Relaxed surfaces of BaSe2Sr3Te2 (P4/nmm)

Miller indices refer to the conventional cell with roughly a = 4.6 Å, c = 26.2 Å. A slab's termination, or an adsorbate's site, needn't be the most stable one. Unless it was free, the lattice is the bulk crystal's, which may come from another functional.

A (001) slab with O added as an adsorbate (4 Ba, 1 O, 8 Se, 12 Sr and 8 Te atoms), relaxed in r2SCAN+rVV10 with the first 24 atoms held:
33
Lattice="4.6406 4.6406 0 -4.6406 4.6406 0 0 0 38.6528" pbc="T T F"
Se 1.16 1.16 6.704
Ba -1.16 3.48 6.709
Ba 3.48 3.48 6.709
Se 1.16 5.801 6.704
Sr 1.16 1.16 9.804
Sr 1.16 5.801 9.804
Se -1.16 3.48 9.884
Se 3.48 3.48 9.884
Sr -1.16 3.48 13.016
Sr 3.48 3.48 13.016
Te 1.16 1.16 13.089
Te 1.16 5.801 13.089
Sr 1.16 1.16 16.423
Te -1.16 3.48 16.388
Te 3.48 3.48 16.388
Sr 1.16 5.801 16.423
Sr -1.16 3.48 19.73
Sr 3.48 3.48 19.73
Te 1.16 1.16 19.765
Te 1.16 5.801 19.765
Sr 1.16 1.16 23.137
Te -1.16 3.48 23.064
Te 3.48 3.48 23.064
Sr 1.16 5.801 23.137
Se 1.166 1.183 26.293
Se 1.167 5.773 26.291
Sr -1.146 8.118 26.29
Sr -1.183 3.478 26.377
Se -1.248 3.477 29.416
Ba 1.291 1.341 29.547
Ba 1.29 5.613 29.546
Se -0.859 8.12 29.473
O 2.248 3.478 30.462

A (001) slab with O added as an adsorbate (4 Ba, 1 O, 8 Se, 12 Sr and 8 Te atoms), relaxed in r2SCAN+rVV10 with the first 24 atoms held:
33
Lattice="4.6406 4.6406 0 -4.6406 4.6406 0 0 0 38.6528" pbc="T T F"
Se 1.16 1.16 6.704
Ba -1.16 3.48 6.709
Ba 3.48 3.48 6.709
Se 1.16 5.801 6.704
Sr 1.16 1.16 9.804
Sr 1.16 5.801 9.804
Se -1.16 3.48 9.884
Se 3.48 3.48 9.884
Sr -1.16 3.48 13.016
Sr 3.48 3.48 13.016
Te 1.16 1.16 13.089
Te 1.16 5.801 13.089
Sr 1.16 1.16 16.423
Te -1.16 3.48 16.388
Te 3.48 3.48 16.388
Sr 1.16 5.801 16.423
Sr -1.16 3.48 19.73
Sr 3.48 3.48 19.73
Te 1.16 1.16 19.765
Te 1.16 5.801 19.765
Sr 1.16 1.16 23.137
Te -1.16 3.48 23.064
Te 3.48 3.48 23.064
Sr 1.16 5.801 23.137
Se 1.148 1.214 26.285
Se 1.15 5.769 26.285
Sr -1.164 3.492 26.353
Sr -1.134 8.133 26.354
O -1.816 3.503 28.675
Ba -3.153 5.64 29.45
Ba 1.49 5.999 29.448
Se -1.023 8.139 29.441
Se -0.816 3.501 30.246

A (001) slab with S added as an adsorbate (4 Ba, 1 S, 8 Se, 12 Sr and 8 Te atoms), relaxed in r2SCAN+rVV10 with the first 24 atoms held:
33
Lattice="4.6406 4.6406 0 -4.6406 4.6406 0 0 0 38.6528" pbc="T T F"
Se 1.16 1.16 6.704
Ba -1.16 3.48 6.709
Ba 3.48 3.48 6.709
Se 1.16 5.801 6.704
Sr 1.16 1.16 9.804
Sr 1.16 5.801 9.804
Se -1.16 3.48 9.884
Se 3.48 3.48 9.884
Sr -1.16 3.48 13.016
Sr 3.48 3.48 13.016
Te 1.16 1.16 13.089
Te 1.16 5.801 13.089
Sr 1.16 1.16 16.423
Te -1.16 3.48 16.388
Te 3.48 3.48 16.388
Sr 1.16 5.801 16.423
Sr -1.16 3.48 19.73
Sr 3.48 3.48 19.73
Te 1.16 1.16 19.765
Te 1.16 5.801 19.765
Sr 1.16 1.16 23.137
Te -1.16 3.48 23.064
Te 3.48 3.48 23.064
Sr 1.16 5.801 23.137
Sr -1.158 8.098 26.238
Se 1.164 1.168 26.313
Se 1.158 5.806 26.312
Sr -1.16 3.481 26.398
Se 3.485 3.756 29.223
Se -1.153 3.522 29.452
Ba 1.271 1.312 29.628
Ba 1.061 5.953 29.627
S -1.153 7.509 31.268

A (001) slab (4 Ba, 8 Se, 12 Sr and 8 Te atoms), relaxed in r2SCAN+rVV10 with the first 24 atoms held:
32
Lattice="4.6406 4.6406 0 -4.6406 4.6406 0 0 0 38.6528" pbc="T T F"
Se 1.16 1.16 6.704
Ba -1.16 3.48 6.709
Ba 3.48 3.48 6.709
Se 1.16 5.801 6.704
Sr 1.16 1.16 9.804
Sr 1.16 5.801 9.804
Se -1.16 3.48 9.884
Se 3.48 3.48 9.884
Sr -1.16 3.48 13.016
Sr 3.48 3.48 13.016
Te 1.16 1.16 13.089
Te 1.16 5.801 13.089
Sr 1.16 1.16 16.423
Te -1.16 3.48 16.388
Te 3.48 3.48 16.388
Sr 1.16 5.801 16.423
Sr -1.16 3.48 19.73
Sr 3.48 3.48 19.73
Te 1.16 1.16 19.765
Te 1.16 5.801 19.765
Sr 1.16 1.16 23.137
Te -1.16 3.48 23.064
Te 3.48 3.48 23.064
Sr 1.16 5.801 23.137
Se -3.484 5.789 26.272
Se 1.154 5.789 26.272
Sr -1.165 3.468 26.351
Sr -1.165 8.107 26.35
Ba -3.488 5.785 29.448
Ba 1.153 5.785 29.448
Se -1.168 8.106 29.448
Se -1.168 3.466 29.452

A (001) slab (4 Ba, 8 Se, 12 Sr and 8 Te atoms), relaxed in HSE06+D4 with the first 24 atoms held:
32
Lattice="4.6406 4.6406 0 -4.6406 4.6406 0 0 0 38.6528" pbc="T T F"
Se 1.16 1.16 6.704
Ba -1.16 3.48 6.709
Ba 3.48 3.48 6.709
Se 1.16 5.801 6.704
Sr 1.16 1.16 9.804
Sr 1.16 5.801 9.804
Se -1.16 3.48 9.884
Se 3.48 3.48 9.884
Sr -1.16 3.48 13.016
Sr 3.48 3.48 13.016
Te 1.16 1.16 13.089
Te 1.16 5.801 13.089
Sr 1.16 1.16 16.423
Te -1.16 3.48 16.388
Te 3.48 3.48 16.388
Sr 1.16 5.801 16.423
Sr -1.16 3.48 19.73
Sr 3.48 3.48 19.73
Te 1.16 1.16 19.765
Te 1.16 5.801 19.765
Sr 1.16 1.16 23.137
Te -1.16 3.48 23.064
Te 3.48 3.48 23.064
Sr 1.16 5.801 23.137
Se 1.16 1.16 26.259
Se 1.16 5.801 26.259
Sr -1.16 3.48 26.358
Sr 3.48 3.48 26.358
Ba 1.16 1.16 29.414
Se -1.16 3.48 29.427
Se 3.48 3.48 29.427
Ba 1.16 5.801 29.414

A (001) slab with S added as an adsorbate (4 Ba, 1 S, 8 Se, 12 Sr and 8 Te atoms), relaxed in HSE06+D4 with the first 24 atoms held:
33
Lattice="4.6406 4.6406 0 -4.6406 4.6406 0 0 0 38.6528" pbc="T T F"
Se 1.16 1.16 6.704
Ba -1.16 3.48 6.709
Ba 3.48 3.48 6.709
Se 1.16 5.801 6.704
Sr 1.16 1.16 9.804
Sr 1.16 5.801 9.804
Se -1.16 3.48 9.884
Se 3.48 3.48 9.884
Sr -1.16 3.48 13.016
Sr 3.48 3.48 13.016
Te 1.16 1.16 13.089
Te 1.16 5.801 13.089
Sr 1.16 1.16 16.423
Te -1.16 3.48 16.388
Te 3.48 3.48 16.388
Sr 1.16 5.801 16.423
Sr -1.16 3.48 19.73
Sr 3.48 3.48 19.73
Te 1.16 1.16 19.765
Te 1.16 5.801 19.765
Sr 1.16 1.16 23.137
Te -1.16 3.48 23.064
Te 3.48 3.48 23.064
Sr 1.16 5.801 23.137
Sr -1.165 8.085 26.217
Se 1.166 1.168 26.288
Se 1.147 5.808 26.288
Sr -1.164 3.471 26.358
Se 3.477 3.791 29.234
Se -1.163 3.505 29.371
Ba 1.275 1.322 29.582
Ba 1.039 5.963 29.582
S -1.163 7.42 31.218
